Relaxed surfaces of Pd3H2 (P-3m1)

Miller indices refer to the conventional cell with roughly a = 2.9 Å, c = 7.1 Å. A slab's termination, or an adsorbate's site, needn't be the most stable one. Unless it was free, the lattice is the bulk crystal's, which may come from another functional.

A (0001) slab (4 H and 6 Pd atoms), relaxed in r2SCAN:
10
Lattice="2.9322 0 0 -1.4661 2.5394 0 0 0 26.8579" pbc="T T F"
H 0 1.693 7.109
Pd 1.466 0.846 7.732
Pd 0 0 9.94
Pd 0 1.693 12.168
H 1.466 0.846 12.741
H 0 1.693 14.117
Pd 1.466 0.846 14.69
Pd 0 0 16.918
Pd 0 1.693 19.125
H 1.466 0.846 19.749

A (10-13) slab (12 H and 18 Pd atoms), relaxed in r2SCAN:
30
Lattice="2.9322 0 0 1.4661 10.333 0 0 0 25.8406" pbc="T T F"
Pd 2.926 1.877 8.343
H 1.458 3.205 8.393
H 2.929 0.141 8.752
Pd 2.93 4.529 8.779
H 1.45 5.782 8.786
Pd 2.935 7.263 9.219
Pd 2.929 10.319 9.793
H 2.932 8.609 10.331
Pd 1.463 2.706 10.526
Pd 1.467 5.59 10.906
Pd 1.465 8.581 11.488
H 2.933 5.265 11.841
Pd 2.932 0.918 12.107
H 1.467 6.941 12.107
Pd 2.931 3.683 12.646
Pd 2.933 6.723 13.195
H 1.465 3.464 13.733
Pd 2.933 9.487 13.733
H 2.932 5.14 13.999
Pd 1.467 1.824 14.353
Pd 1.465 4.815 14.935
Pd 1.469 7.699 15.314
H 2.932 1.796 15.51
Pd 2.935 0.086 16.048
Pd 2.929 3.143 16.622
H 1.482 4.624 17.055
Pd 2.934 5.877 17.061
H 2.935 10.264 17.089
H 1.474 7.2 17.448
Pd 2.939 8.528 17.498

A (10-12) slab (12 H and 18 Pd atoms), relaxed in r2SCAN with the first 10 atoms held:
30
Lattice="2.9322 0 0 0 8.6331 0 0 0 25.7004" pbc="T T F"
H 0 6.912 11.247
H 1.466 8.53 11.377
Pd 0 2.658 12.339
Pd 0 5.451 12.277
Pd 0 8.497 12.4
H 1.466 5.418 13.3
H 0 7.036 13.43
Pd 1.466 3.957 14.331
Pd 1.466 1.164 14.392
Pd 1.466 7.004 14.453
H 0 1.254 7.34
H 1.466 6.66 8.146
Pd 0 8.423 8.22
Pd 0 2.669 8.286
Pd 0 5.533 8.376
H 1.466 4.28 8.455
H 0 1.159 9.308
Pd 1.466 7.021 10.241
Pd 1.466 4.068 10.331
Pd 1.466 1.34 10.368
H 0 2.283 14.574
H 1.466 5.312 15.478
Pd 0 2.594 16.373
Pd 0 8.419 16.376
Pd 0 5.593 16.467
H 0 4.042 17.44
Pd 1.466 7.066 18.25
Pd 1.466 1.191 18.257
Pd 1.466 4.089 18.453
H 1.466 2.545 19.216
